Relaxed surfaces of NaAlMg3Te5 (P213)

Miller indices refer to the conventional cell with roughly a = 10.9 Å. A slab's termination, or an adsorbate's site, needn't be the most stable one. Unless it was free, the lattice is the bulk crystal's, which may come from another functional.

A (110) slab (8 Al, 24 Mg, 8 Na and 40 Te atoms), relaxed in r2SCAN+rVV10 with the first 34 atoms held:
80
Lattice="10.8182 0 0 0 15.2992 0 0 0 29.7586" pbc="T T F"
Te 6.82 5.782 11.621
Al 3.512 11.474 11.824
Mg 2.098 0.604 11.866
Te 7.682 1.259 12.23
Te 5.778 10.255 12.358
Te 3.406 2.833 12.967
Al 1.897 4.967 12.967
Te 9.914 8.928 12.967
Na 6.634 13.567 12.967
Mg 8.72 6.548 13.571
Mg 10.467 12.963 13.598
Te 2.003 11.474 13.959
Te 0.904 0 14.245
Mg 9.612 1.732 14.202
Te 10.45 4.434 14.187
Te 3.136 6.912 14.225
Mg 1.206 8.884 14.699
Mg 6.615 10.24 15.06
Te 6.313 3.825 15.514
Te 8.545 12.212 15.533
Mg 4.203 2.093 15.557
Te 5.04 14.69 15.572
Te 7.412 7.65 15.8
Mg 5.057 6.161 16.161
Mg 3.311 12.576 16.188
Te 8.815 0.992 16.792
Na 1.225 5.557 16.792
Te 4.505 10.196 16.792
Al 7.306 14.157 16.792
Te 0.369 8.869 17.401
Te 2.273 2.566 17.529
Mg 7.507 3.221 17.893
Al 8.922 7.65 17.934
Te 1.411 13.342 18.138
Te 6.223 11.493 7.81
Te 8.788 4.592 7.933
Te 7.842 15.287 7.949
Te 5.141 7.051 7.986
Mg 7.034 2.6 8.12
Mg 4.451 9.646 8.496
Te 8.979 8.611 8.817
Mg 5.738 13.874 8.949
Mg 3.683 5.019 9.05
Te 4.507 2.475 9.076
Al 7.512 6.476 9.133
Na 1.148 13.332 9.428
Te 0.519 1.109 9.687
Te 2.177 10.282 9.886
Mg 7.621 10.673 10.116
Al 9.051 0.057 10.274
Te 1.458 5.738 10.501
Mg 0.235 8.293 10.596
Na 9.745 3.701 10.784
Te 9.284 12.813 11.052
Te 4.028 13.96 11.114
Na 4.258 7.631 11.423
Mg 5.769 3.186 11.505
Mg 0.36 0.639 18.254
Na 9.667 11.493 18.336
Te 9.437 5.164 18.645
Te 3.874 6.311 18.707
Na 4.336 0.123 18.975
Mg 5.644 10.831 19.163
Te 6.867 13.386 19.258
Al 3.642 3.768 19.485
Mg 2.212 8.451 19.643
Te 7.586 8.842 19.873
Te 5.929 2.715 20.072
Na 6.557 5.792 20.331
Al 2.103 12.648 20.625
Te 9.916 1.35 20.683
Mg 9.092 14.105 20.709
Mg 0.329 5.25 20.809
Te 3.57 10.513 20.942
Mg 9.86 9.479 21.263
Mg 1.625 1.225 21.638
Te 2.433 3.837 21.809
Te 10.55 12.073 21.772
Te 3.379 14.532 21.825
Te 0.814 7.631 21.949

A (210) slab (12 Al, 36 Mg, 12 Na and 60 Te atoms), relaxed in r2SCAN+rVV10 with the first 58 atoms held:
120
Lattice="10.8182 0 0 0 24.1902 0 0 0 30.1424" pbc="T T F"
Te 8.545 15.612 11.691
Al 1.897 24.065 11.804
Mg 9.612 20.605 11.952
Te 4.505 13.302 12.248
Te 9.407 7.944 12.431
Te 0.369 11.85 12.406
Mg 3.311 15.75 12.427
Al 8.922 10.524 12.527
Te 5.04 17.95 12.512
Al 3.512 6.409 12.778
Te 10.45 23.173 12.793
Mg 8.72 1.183 12.877
Te 5.778 5.083 12.898
Te 3.998 8.989 12.874
Te 9.914 3.631 13.056
Mg 4.203 20.518 13.352
Al 7.306 17.059 13.5
Te 3.136 1.322 13.613
Te 6.313 22.175 13.859
Mg 2.098 10.597 14.217
Te 8.815 19.083 14.175
Na 9.593 13.966 14.296
Na 6.634 8.033 14.523
Te 1.411 15.86 14.52
Mg 1.206 3.043 14.686
Mg 5.761 13.177 14.669
Te 2.003 5.734 14.803
Te 7.682 11.103 14.77
Mg 10.467 7.26 14.931
Mg 5.057 24.187 15.211
Te 7.412 1.523 15.34
Te 2.273 20.344 15.373
Mg 6.615 4.214 15.457
Mg 0.352 18.27 15.473
Te 6.82 15.587 15.622
Na 1.225 23.415 15.619
Na 4.184 17.481 15.847
Mg 7.507 20.85 15.925
Te 3.406 12.364 15.967
Te 0.904 9.272 16.284
Te 8.545 5.935 16.529
Al 1.897 14.389 16.642
Mg 9.612 10.929 16.79
Te 4.505 3.626 17.086
Te 0.369 2.174 17.244
Mg 3.311 6.074 17.265
Te 5.04 8.274 17.35
Te 9.407 22.458 17.269
Al 8.922 0.848 17.365
Te 10.45 13.497 17.631
Al 3.512 20.923 17.616
Mg 8.72 15.697 17.715
Te 5.778 19.597 17.736
Te 3.998 23.504 17.712
Te 9.914 18.146 17.894
Mg 4.203 10.842 18.19
Al 7.306 7.383 18.338
Te 3.136 15.836 18.451
Te 10.66 21.789 7.176
Te 4.316 22.715 7.234
Te 9.015 17.52 7.589
Te 5.009 3.334 7.81
Mg 3.587 0.928 8.108
Al 9.692 19.81 8.535
Mg 2.087 21.475 8.646
Te 2.958 10.688 8.751
Mg 4.363 5.839 8.932
Te 8.965 4.638 9.004
Te 6.245 7.658 8.974
Al 7.127 2.946 9.212
Na 9.529 23.382 9.524
Mg 5.692 22.648 9.61
Te 1.346 1.326 9.676
Mg 10.544 16.757 9.738
Na 6.783 17.701 9.708
Te 2.107 15.449 9.932
Te 7.608 20.726 10.057
Mg 5.029 9.835 10.261
Te 7.68 11.058 10.301
Mg 2.223 12.74 10.297
Te 0.724 19.327 10.474
Mg 0.243 3.744 10.628
Te 2.176 5.807 10.567
Te 6.88 0.906 10.711
Na 1.27 9.11 10.712
Mg 7.57 6.353 10.971
Mg 6.926 13.498 11.094
Te 3.386 22.059 11.132
Na 4.032 2.993 11.179
Na 9.441 4.264 18.964
Te 8.795 9.388 19.01
Mg 1.517 17.949 19.048
Mg 2.161 0.904 19.171
Te 1.471 6.351 19.432
Na 6.679 22.337 19.43
Mg 5.652 3.513 19.514
Te 7.585 1.45 19.576
Te 6.133 12.12 19.668
Mg 7.632 18.708 19.846
Te 2.271 20.389 19.842
Mg 10.438 21.612 19.881
Te 2.198 10.722 20.085
Te 7.516 15.999 20.21
Na 1.374 13.746 20.434
Mg 5.135 14.69 20.404
Te 6.755 5.931 20.466
Mg 0.283 8.8 20.532
Na 4.12 8.066 20.618
Al 1.718 4.311 20.93
Te 3.556 2.619 21.139
Mg 9.772 1.418 21.211
Te 0.836 23.789 21.168
Te 8.367 20.759 21.392
Mg 7.496 9.972 21.496
Al 4.283 11.637 21.607
Mg 8.996 6.329 22.034
Te 10.418 3.923 22.333
Te 3.605 13.927 22.553
Te 9.725 8.732 22.908
Te 5.251 9.658 22.967

A (210) slab (20 Al, 60 Mg, 20 Na and 100 Te atoms), relaxed in r2SCAN+rVV10 with the first 58 atoms held:
200
Lattice="10.8182 0 0 0 24.1902 0 0 0 39.8185" pbc="T T F"
Te 8.545 5.935 16.529
Al 1.897 14.389 16.642
Mg 9.612 10.929 16.79
Te 4.505 3.626 17.086
Te 0.369 2.174 17.244
Mg 3.311 6.074 17.265
Te 5.04 8.274 17.35
Te 9.407 22.458 17.269
Al 8.922 0.848 17.365
Te 10.45 13.497 17.631
Al 3.512 20.923 17.616
Mg 8.72 15.697 17.715
Te 5.778 19.597 17.736
Te 3.998 23.504 17.712
Te 9.914 18.146 17.894
Mg 4.203 10.842 18.19
Al 7.306 7.383 18.338
Te 3.136 15.836 18.451
Te 6.313 12.499 18.697
Te 8.815 9.407 19.013
Mg 2.098 0.921 19.056
Na 9.593 4.29 19.134
Te 1.411 6.184 19.358
Na 6.634 22.547 19.361
Mg 5.761 3.501 19.507
Mg 1.206 17.557 19.524
Te 7.682 1.427 19.608
Te 2.003 20.248 19.641
Mg 10.467 21.774 19.769
Mg 5.057 14.511 20.05
Te 2.273 10.668 20.211
Te 7.412 16.037 20.178
Mg 0.352 8.594 20.312
Mg 6.615 18.728 20.295
Te 6.82 5.911 20.46
Na 1.225 13.739 20.457
Na 4.184 7.805 20.685
Te 3.406 2.688 20.805
Mg 7.507 11.174 20.763
Te 0.904 23.786 21.122
Te 8.545 20.45 21.367
Al 1.897 4.712 21.48
Mg 9.612 1.253 21.628
Te 4.505 18.14 21.924
Te 9.407 12.782 22.107
Te 0.369 16.688 22.082
Mg 3.311 20.588 22.104
Al 8.922 15.362 22.203
Te 5.04 22.789 22.188
Te 10.45 3.821 22.469
Al 3.512 11.247 22.454
Te 3.998 13.827 22.55
Mg 8.72 6.021 22.553
Te 5.778 9.921 22.574
Te 9.914 8.47 22.732
Mg 4.203 1.166 23.028
Al 7.306 21.897 23.176
Te 3.136 6.16 23.289
Te 10.653 21.877 7.225
Te 4.274 22.752 7.311
Te 8.985 17.607 7.547
Te 4.994 3.332 7.912
Mg 3.527 0.952 8.206
Al 9.67 19.879 8.535
Mg 2.057 21.511 8.728
Te 2.976 10.71 8.765
Te 6.263 7.696 8.908
Te 8.985 4.611 9
Mg 4.39 5.859 8.997
Al 7.116 2.963 9.313
Na 9.51 23.44 9.58
Te 2.049 15.4 9.728
Mg 10.534 16.812 9.66
Na 6.788 17.742 9.702
Mg 5.654 22.698 9.683
Te 1.321 1.343 9.825
Te 7.579 20.767 10.065
Mg 5.087 9.873 10.219
Te 7.728 11.147 10.199
Mg 2.283 12.729 10.369
Te 0.692 19.359 10.48
Te 2.169 5.864 10.585
Mg 0.224 3.796 10.715
Na 1.303 9.109 10.695
Te 6.891 0.908 10.797
Mg 7.636 6.413 10.883
Mg 6.969 13.549 11.129
Te 3.368 22.08 11.224
Na 3.99 2.992 11.256
Te 8.633 15.658 11.672
Mg 9.548 20.632 11.969
Al 1.873 24.069 11.955
Mg 3.155 15.798 12.18
Te 4.545 13.385 12.285
Te 9.459 7.976 12.385
Al 8.98 10.59 12.395
Te 0.441 11.907 12.505
Te 5.023 17.935 12.484
Te 5.843 5.105 12.751
Al 3.573 6.491 12.759
Te 4.115 9.03 12.871
Te 10.45 23.14 12.934
Mg 8.729 1.132 12.978
Te 9.833 3.633 13.117
Mg 4.275 20.491 13.381
Al 7.303 17.034 13.457
Te 3.118 1.336 13.731
Te 6.349 22.164 13.907
Te 8.901 19.021 14.137
Mg 2.097 10.501 14.233
Na 9.663 13.989 14.299
Na 6.695 8.12 14.492
Te 1.466 15.867 14.511
Mg 1.18 3.099 14.714
Te 7.74 11.157 14.691
Te 2.05 5.758 14.768
Mg 5.743 13.148 14.78
Mg 10.475 7.259 14.901
Mg 5.079 24.159 15.244
Te 7.38 1.547 15.376
Mg 6.588 4.257 15.403
Te 2.284 20.339 15.361
Mg 0.4 18.227 15.52
Te 6.827 15.597 15.612
Na 1.247 23.411 15.71
Na 4.187 17.437 15.804
Mg 7.57 20.78 15.922
Te 3.37 12.334 15.979
Te 0.894 9.228 16.332
Te 6.303 2.867 23.486
Te 8.779 23.952 23.84
Mg 2.161 15.505 23.897
Na 9.596 18.849 24.014
Na 6.656 12.875 24.109
Te 1.418 20.688 24.207
Mg 5.809 18.058 24.299
Mg 1.179 7.838 24.415
Te 1.971 10.548 24.443
Te 7.693 15.947 24.457
Mg 10.488 12.126 24.574
Mg 5.066 4.836 24.918
Mg 0.333 23.137 25.039
Te 2.331 0.939 25.127
Te 7.459 6.337 25.05
Mg 6.589 8.996 25.105
Na 1.286 3.975 25.326
Te 6.875 20.418 25.307
Na 4.254 22.297 25.52
Mg 7.506 1.594 25.586
Te 3.492 17.264 25.682
Te 0.94 14.121 25.912
Te 8.527 10.759 26.087
Mg 9.684 15.795 26.437
Al 1.894 19.251 26.361
Te 4.424 8.462 26.701
Mg 3.32 10.963 26.84
Te 9.524 3.065 26.947
Te 5.041 13.145 26.884
Al 8.982 5.604 27.06
Te 0.434 6.99 27.068
Te 5.85 0.188 27.313
Te 10.432 18.35 27.334
Al 3.571 1.505 27.423
Te 4.05 4.119 27.433
Te 9.954 22.9 27.534
Mg 8.564 20.488 27.638
Mg 4.139 15.653 27.849
Al 7.282 12.217 27.863
Te 3.224 20.627 28.147
Na 9.399 9.104 28.563
Te 8.777 14.205 28.594
Mg 1.56 22.736 28.69
Mg 2.227 5.682 28.936
Te 1.482 11.187 29.022
Na 6.712 2.986 29.124
Mg 5.633 8.299 29.103
Te 7.578 6.232 29.233
Te 6.101 16.927 29.339
Mg 7.692 23.557 29.449
Te 2.319 0.949 29.619
Mg 10.496 2.223 29.6
Te 2.169 15.518 29.754
Te 6.73 10.752 29.994
Mg 0.245 13.587 30.136
Na 1.379 18.543 30.116
Te 7.458 20.885 30.09
Na 4.101 12.846 30.238
Mg 5.125 19.473 30.158
Al 1.707 9.132 30.505
Mg 9.799 6.236 30.821
Te 3.576 7.484 30.818
Te 0.854 4.399 30.91
Te 8.386 1.385 31.053
Mg 7.466 14.774 31.091
Al 4.261 16.406 31.283
Mg 8.936 11.143 31.612
Te 10.403 8.763 31.907
Te 3.576 18.678 32.271
Te 9.683 13.534 32.508
Te 5.244 14.408 32.593

A (311) slab (16 Al, 48 Mg, 16 Na and 80 Te atoms), relaxed in r2SCAN+rVV10 with the first 85 atoms held:
160
Lattice="15.2992 0 0 7.6496 25.3709 0 0 0 30.1128" pbc="T T F"
Te 18.515 14.885 11.676
Te 17.256 18.989 11.709
Te 11.474 5.001 11.762
Mg 5.06 5.541 11.841
Al 15.299 10.843 11.892
Te 12.733 19.907 12.228
Te 17.778 10.394 12.64
Mg 18.023 21.563 12.596
Mg 4.456 1.496 12.803
Na 11.474 10.596 12.751
Te 7.65 5.211 12.878
Te 7.65 15.374 12.852
Mg 7.046 18.036 12.917
Mg 8.751 7.785 13.111
Mg 13.207 22.514 13.134
Te 12.694 0.708 13.194
Al 16.442 4.268 13.205
Al 17.981 16.954 13.205
Mg 14.064 15.093 13.319
Te 14.079 12.292 13.713
Te 11.474 16.102 13.724
Te 1.868 1.82 13.823
Te 3.088 5.935 13.79
Mg 12.078 3.358 13.857
Te 6.372 8.84 13.934
Te 20.402 21.526 13.934
Te 15.908 22.857 13.897
Mg 7.019 11.489 14.073
Na 9.382 0.522 14.228
Mg 13.567 7.595 14.187
Na 17.392 13.208 14.228
Al 11.474 18.676 14.179
Mg 9.138 22.332 14.164
Te 8.996 19.539 14.309
Na 15.299 19.496 14.535
Te 14.308 4.912 14.57
Te 20.116 17.597 14.57
Mg 17.635 8.505 14.702
Te 6.391 1.636 14.862
Te 10.865 7.965 14.938
Te 16.036 16.344 14.863
Te 9.607 12.069 14.971
Te 11.474 23.453 15.024
Mg 20.359 23.992 15.103
Al 7.65 3.924 15.154
Te 5.083 12.988 15.49
Te 10.128 3.475 15.902
Mg 10.373 14.644 15.858
Na 3.825 3.677 16.013
Te 15.299 8.455 16.113
Mg 19.755 19.948 16.065
Te 7.65 23.662 16.14
Mg 14.695 11.116 16.179
Mg 1.101 0.866 16.373
Mg 5.557 15.595 16.396
Al 10.332 10.035 16.467
Te 12.694 19.16 16.456
Al 16.442 22.72 16.467
Mg 6.415 8.173 16.58
Te 6.43 5.372 16.975
Te 3.825 9.183 16.986
Te 17.167 20.271 17.084
Mg 12.078 21.81 17.118
Te 18.387 24.387 17.051
Te 14.021 1.921 17.195
Te 12.752 14.607 17.195
Te 8.259 15.938 17.159
Mg 14.668 4.569 17.335
Mg 5.918 0.675 17.449
Al 3.825 11.757 17.441
Mg 16.788 15.413 17.426
Na 9.742 6.288 17.49
Na 9.382 18.974 17.49
Te 16.646 12.62 17.571
Te 12.466 10.678 17.832
Na 7.65 12.577 17.797
Te 14.308 23.363 17.832
Mg 9.986 1.586 17.964
Te 8.387 9.425 18.125
Te 6.391 20.088 18.123
Te 3.216 1.046 18.2
Te 1.957 5.15 18.233
Te 19.124 16.533 18.285
Mg 12.709 17.073 18.365
Al 7.65 22.375 18.415
Te 12.273 9.557 7.33
Te 7.128 22.324 7.327
Mg 22.337 24.809 8.103
Te 6.109 15.55 8.303
Te 1.936 0.493 8.637
Mg 12.825 11.631 8.847
Te 12.747 1.21 9.027
Al 7.595 17.303 9.353
Te 10.109 17.406 9.37
Te 15.546 11.775 9.46
Na 19.223 17.421 9.601
Mg 12 8.477 9.695
Te 4.735 7.357 9.814
Mg 21.419 21.992 9.764
Mg 2.625 2.842 9.873
Te 18.822 22.887 10.26
Mg 13.263 3.458 10.447
Mg 16.177 14.222 10.418
Te 10.813 12.862 10.484
Te 6.277 19.208 10.536
Al 10.329 24.254 10.496
Te 15.839 4.47 10.63
Te 9.353 8.694 10.558
Al 8.9 11.193 10.571
Te 13.98 15.734 10.554
Te 5.126 3.065 10.657
Na 17.183 7.464 10.893
Mg 5.972 14.573 10.861
Al 11.318 0.023 10.959
Na 9.571 20.036 10.965
Te 8.886 0.868 11.109
Te 12.742 24.43 11.128
Te 6.483 11.79 11.168
Mg 14.665 18.199 11.328
Mg 9.229 3.472 11.423
Mg 9.991 15.538 11.387
Na 15.227 0.704 11.476
Mg 4.925 9.364 11.498
Te 8.362 22.988 11.545
Te 14.042 8.537 11.626
Mg 16.968 7.896 18.407
Te 12.735 6.173 18.708
Na 18.992 22.099 19.022
Mg 11.594 12.986 19.06
Te 10.135 22.016 19.209
Te 7.618 1.661 19.294
Te 15.311 16.814 19.396
Mg 17.31 18.68 19.431
Mg 6.759 4.206 19.588
Te 4.976 12.069 19.741
Al 2.768 3.133 19.831
Al 8.767 15.684 19.793
Mg 14.082 1.594 19.889
Al 11.21 4.613 20.047
Mg 5.043 14.772 19.976
Mg 13.279 8.747 20.063
Te 21.641 23.92 20.116
Te 10.638 17.52 20.213
Mg 9.744 8.394 20.433
Te 9.325 13.253 20.394
Te 11.414 2.146 20.49
Na 17.281 11.417 20.5
Te 9.002 5.724 20.694
Te 15.964 8.737 20.75
Na 9.475 24.945 20.67
Mg 5.909 18.756 20.788
Mg 9.457 19.904 20.858
Te 4.577 4.267 21.245
Na 16.991 5.767 21.447
Te 6.783 16.216 21.432
Te 18.788 20.05 21.398
Te 0.848 2.456 21.47
Mg 21.035 21.728 21.634
Te 11.503 9.741 21.798
Te 7.565 20.109 22.714

A (201) slab (12 Al, 36 Mg, 12 Na and 60 Te atoms), relaxed in r2SCAN+rVV10 with the first 64 atoms held:
120
Lattice="10.8182 0 0 0 24.1902 0 0 0 31.2158" pbc="T T F"
Te 10.45 9.43 11.734
Mg 0.352 21.631 11.983
Al 3.512 0.848 12.105
Te 7.412 12.991 12.248
Te 4.505 15.721 12.384
Na 6.634 3.194 12.527
Mg 9.612 6.872 12.603
Te 1.411 19.131 12.666
Na 4.184 21.223 12.755
Te 5.778 24.05 12.997
Mg 5.057 11.693 13.061
Te 0.904 5.242 13.192
Te 6.313 9.272 13.186
Mg 10.467 2.821 13.317
Te 0.369 14.654 13.381
Na 9.593 17.481 13.623
Te 6.82 19.574 13.712
Mg 4.203 7.642 13.775
Na 1.225 11.32 13.851
Te 9.914 22.984 13.994
Te 2.003 1.523 14.13
Al 8.922 13.666 14.273
Mg 5.761 17.073 14.395
Te 5.04 5.084 14.643
Al 1.897 19.227 15.247
Te 8.815 6.988 15.294
Mg 8.72 20.917 15.32
Te 8.545 2.72 15.39
Te 2.273 8.715 15.496
Te 3.998 12.646 15.471
Mg 6.615 0.7 15.565
Mg 7.507 9.451 15.634
Mg 2.098 14.739 15.582
Te 9.407 11.544 15.745
Te 7.682 15.475 15.72
Mg 1.206 23.49 15.651
Te 3.136 21.47 15.826
Mg 3.311 3.273 15.896
Te 3.406 17.202 15.921
Al 7.306 4.964 15.969
Te 10.45 19.106 16.572
Mg 0.352 7.117 16.821
Al 3.512 10.524 16.943
Te 7.412 22.667 17.086
Te 4.505 1.207 17.222
Na 6.634 12.871 17.365
Mg 9.612 16.548 17.441
Te 1.411 4.617 17.504
Na 4.184 6.709 17.593
Te 5.778 9.536 17.835
Mg 5.057 21.369 17.899
Te 0.904 14.918 18.03
Te 6.313 18.948 18.024
Te 0.369 0.14 18.219
Mg 10.467 12.497 18.155
Na 9.593 2.967 18.461
Te 6.82 5.059 18.55
Mg 4.203 17.318 18.613
Na 1.225 20.996 18.689
Te 9.914 8.47 18.832
Te 2.003 11.199 18.968
Al 8.922 23.342 19.111
Mg 5.761 2.559 19.233
Te 5.04 14.76 19.481
Te 7.332 4.075 7.347
Na 8.609 7.088 7.915
Te 6.323 23.949 8.291
Te 0.343 4.974 8.489
Te 7.177 9.741 8.544
Mg 5.763 2.369 8.679
Te 10.038 13.454 8.902
Na 1.093 1.934 9.187
Al 8.866 4.15 9.404
Mg 4.537 22.379 9.468
Te 5.159 19.73 9.874
Mg 8.81 11.337 10.007
Te 9.036 21.416 10.207
Mg 6.353 8.209 10.523
Te 8.788 17.315 10.564
Te 2.21 23.299 10.611
Te 3.91 3.013 10.651
Mg 1.924 5.115 10.701
Mg 7.667 23.787 10.758
Te 9.265 1.951 10.906
Te 3.582 7.429 10.906
Mg 0.855 13.405 10.903
Te 3.156 11.763 10.99
Te 7.606 5.769 11.129
Al 2.063 9.466 11.086
Al 7.543 19.493 11.13
Mg 6.973 15.475 11.152
Mg 3.679 18.101 11.476
Mg 9.088 6.089 19.739
Al 2.134 4.697 20.086
Mg 1.564 8.716 20.064
Al 7.472 14.724 20.13
Te 2.197 18.421 20.086
Te 8.565 12.427 20.226
Mg 6.264 10.786 20.312
Te 8.991 16.761 20.31
Te 3.856 22.239 20.31
Mg 2.258 0.404 20.458
Mg 7.333 19.075 20.514
Te 7.619 0.891 20.605
Te 9.319 21.177 20.564
Te 3.379 6.875 20.651
Mg 0.944 15.982 20.693
Te 3.627 2.774 21.009
Mg 3.401 12.853 21.209
Te 10.568 4.46 21.342
Mg 9.946 1.811 21.748
Al 3.457 20.04 21.812
Na 6.502 22.256 22.029
Te 4.629 10.736 22.314
Mg 0.354 21.821 22.537
Te 1.767 14.45 22.672
Te 5.752 19.216 22.726
Te 0.914 0.241 22.925
Na 3.2 17.103 23.301
Te 1.923 20.115 23.868

A (201) slab (20 Al, 60 Mg, 20 Na and 100 Te atoms), relaxed in r2SCAN+rVV10 with the first 64 atoms held:
200
Lattice="10.8182 0 0 0 24.1902 0 0 0 40.8919" pbc="T T F"
Te 10.45 19.106 16.572
Mg 0.352 7.117 16.821
Al 3.512 10.524 16.943
Te 7.412 22.667 17.086
Te 4.505 1.207 17.222
Na 6.634 12.871 17.365
Mg 9.612 16.548 17.441
Te 1.411 4.617 17.504
Na 4.184 6.709 17.593
Te 5.778 9.536 17.835
Mg 5.057 21.369 17.899
Te 0.904 14.918 18.03
Te 6.313 18.948 18.024
Te 0.369 0.14 18.219
Mg 10.467 12.497 18.155
Na 9.593 2.967 18.461
Te 6.82 5.059 18.55
Mg 4.203 17.318 18.613
Na 1.225 20.996 18.689
Te 9.914 8.47 18.832
Te 2.003 11.199 18.968
Al 8.922 23.342 19.111
Mg 5.761 2.559 19.233
Te 5.04 14.76 19.481
Al 1.897 4.712 20.085
Te 8.815 16.664 20.132
Mg 8.72 6.403 20.158
Te 8.545 12.397 20.228
Te 2.273 18.391 20.334
Te 3.998 22.322 20.309
Mg 2.098 0.225 20.42
Mg 6.615 10.376 20.403
Mg 1.206 8.976 20.489
Mg 7.507 19.127 20.472
Te 7.682 0.961 20.558
Te 9.407 21.22 20.583
Te 3.136 6.956 20.664
Mg 3.311 12.949 20.734
Te 3.406 2.688 20.76
Al 7.306 14.64 20.807
Te 10.45 4.592 21.411
Mg 0.352 16.793 21.659
Al 3.512 20.2 21.781
Te 7.412 8.153 21.924
Te 4.505 10.883 22.06
Na 6.634 22.547 22.203
Mg 9.612 2.034 22.279
Te 1.411 14.293 22.342
Na 4.184 16.385 22.431
Mg 5.057 6.855 22.737
Te 5.778 19.212 22.673
Te 0.904 0.404 22.868
Te 6.313 4.434 22.862
Mg 10.467 22.173 22.993
Te 0.369 9.816 23.057
Na 9.593 12.643 23.299
Te 6.82 14.735 23.388
Mg 4.203 2.804 23.451
Na 1.225 6.482 23.527
Te 9.914 18.146 23.67
Te 2.003 20.875 23.806
Al 8.922 8.828 23.949
Mg 5.761 12.235 24.071
Te 5.04 0.246 24.319
Te 7.303 4.225 7.416
Na 8.526 7.167 8.008
Te 6.266 24.08 8.25
Te 0.312 5.12 8.568
Mg 5.734 2.487 8.697
Te 7.082 9.763 8.674
Te 9.688 13.7 9.076
Na 1.104 2.049 9.169
Al 8.843 4.268 9.469
Mg 4.54 22.514 9.556
Te 5.18 19.864 9.831
Mg 8.724 11.339 10.092
Te 9.022 21.515 10.115
Te 8.946 17.505 10.528
Te 2.152 23.421 10.584
Mg 7.697 23.892 10.647
Te 3.905 3.142 10.686
Mg 1.936 5.231 10.742
Te 3.546 7.564 10.718
Mg 7.639 15.15 10.712
Mg 6.394 8.315 10.792
Te 3.11 11.933 10.847
Te 9.291 2.053 10.914
Mg 0.745 13.48 10.948
Al 2.07 9.62 11.055
Al 7.544 19.579 11.07
Te 7.672 5.843 11.29
Mg 3.794 18.113 11.393
Te 10.473 9.616 11.804
Te 4.879 15.694 11.845
Mg 0.272 21.685 11.921
Al 3.476 0.945 12.076
Te 7.479 12.807 12.31
Na 6.612 3.187 12.612
Mg 9.771 6.966 12.636
Te 1.556 19.227 12.651
Te 5.784 24.107 12.859
Mg 4.961 11.87 13.005
Na 4.253 21.309 12.96
Mg 10.476 2.964 13.3
Te 1.08 5.381 13.326
Te 5.928 9.288 13.4
Te 0.352 14.618 13.448
Na 9.633 17.55 13.528
Mg 3.857 7.394 13.622
Te 6.812 19.58 13.665
Te 9.863 22.962 13.991
Te 1.96 1.55 14.124
Na 1.187 11.412 14.079
Mg 5.831 16.968 14.121
Al 8.885 13.63 14.327
Te 5.017 5.069 14.69
Te 8.817 7.011 15.297
Al 1.922 19.219 15.253
Mg 8.67 20.881 15.311
Te 8.547 2.735 15.377
Mg 6.601 0.674 15.516
Te 2.233 8.729 15.499
Te 3.985 12.672 15.491
Mg 2.119 14.776 15.615
Mg 1.145 23.495 15.634
Mg 7.503 9.419 15.665
Te 7.65 15.476 15.712
Te 9.362 11.517 15.81
Te 3.509 17.191 15.805
Mg 3.294 3.255 15.911
Te 3.09 21.487 15.902
Al 7.309 4.977 15.966
Al 1.9 14.375 24.926
Mg 8.704 16.097 24.981
Te 8.499 22.056 24.989
Te 8.918 2.161 25.087
Te 3.953 7.836 25.082
Te 2.241 3.876 25.18
Mg 2.094 9.933 25.227
Mg 7.528 4.576 25.277
Mg 6.554 20.047 25.257
Te 9.395 6.68 25.401
Te 7.643 10.623 25.393
Mg 1.192 18.678 25.376
Te 3.138 16.617 25.515
Al 7.331 0.133 25.639
Te 3.408 12.341 25.595
Mg 3.261 22.662 25.58
Te 10.426 14.283 26.201
Al 3.476 5.722 26.564
Mg 0.422 2.385 26.771
Na 6.596 7.94 26.813
Te 7.369 17.802 26.767
Te 4.454 20.58 26.9
Te 1.403 23.963 27.226
Mg 9.267 11.959 27.27
Na 4.223 1.803 27.363
Te 5.761 4.734 27.443
Te 0.519 10.064 27.492
Te 6.489 13.971 27.566
Mg 5.067 16.388 27.592
Mg 10.37 7.483 27.887
Na 9.662 22.234 27.932
Te 0.375 19.435 28.032
Te 6.965 0.126 28.241
Mg 4.362 12.387 28.255
Na 1.203 16.165 28.28
Te 2.07 6.545 28.582
Al 8.885 18.407 28.816
Te 10.288 3.659 29.046
Mg 5.681 21.857 28.97
Te 5.064 9.736 29.087
Mg 9.203 1.239 29.499
Te 2.263 13.509 29.602
Al 7.479 9.733 29.837
Al 2.134 23.963 29.822
Mg 6.154 5.872 29.944
Te 8.519 7.419 30.044
Te 3.882 17.299 29.978
Mg 0.985 11.037 30.1
Mg 7.345 14.121 30.15
Mg 2.23 4.202 30.18
Te 8.955 11.788 30.174
Te 9.314 16.21 30.206
Mg 2.288 19.65 30.245
Te 7.561 20.121 30.308
Te 3.537 1.847 30.364
Mg 3.315 8.013 30.8
Te 3.613 22.028 30.776
Te 10.589 23.678 31.061
Mg 9.949 21.029 31.336
Al 3.434 15.084 31.423
Na 6.513 17.303 31.722
Te 4.279 5.652 31.816
Te 1.673 9.589 32.218
Mg 0.324 16.865 32.195
Te 5.721 14.233 32.324
Te 0.857 19.463 32.642
Na 3.117 12.185 32.884
Te 1.894 15.127 33.476
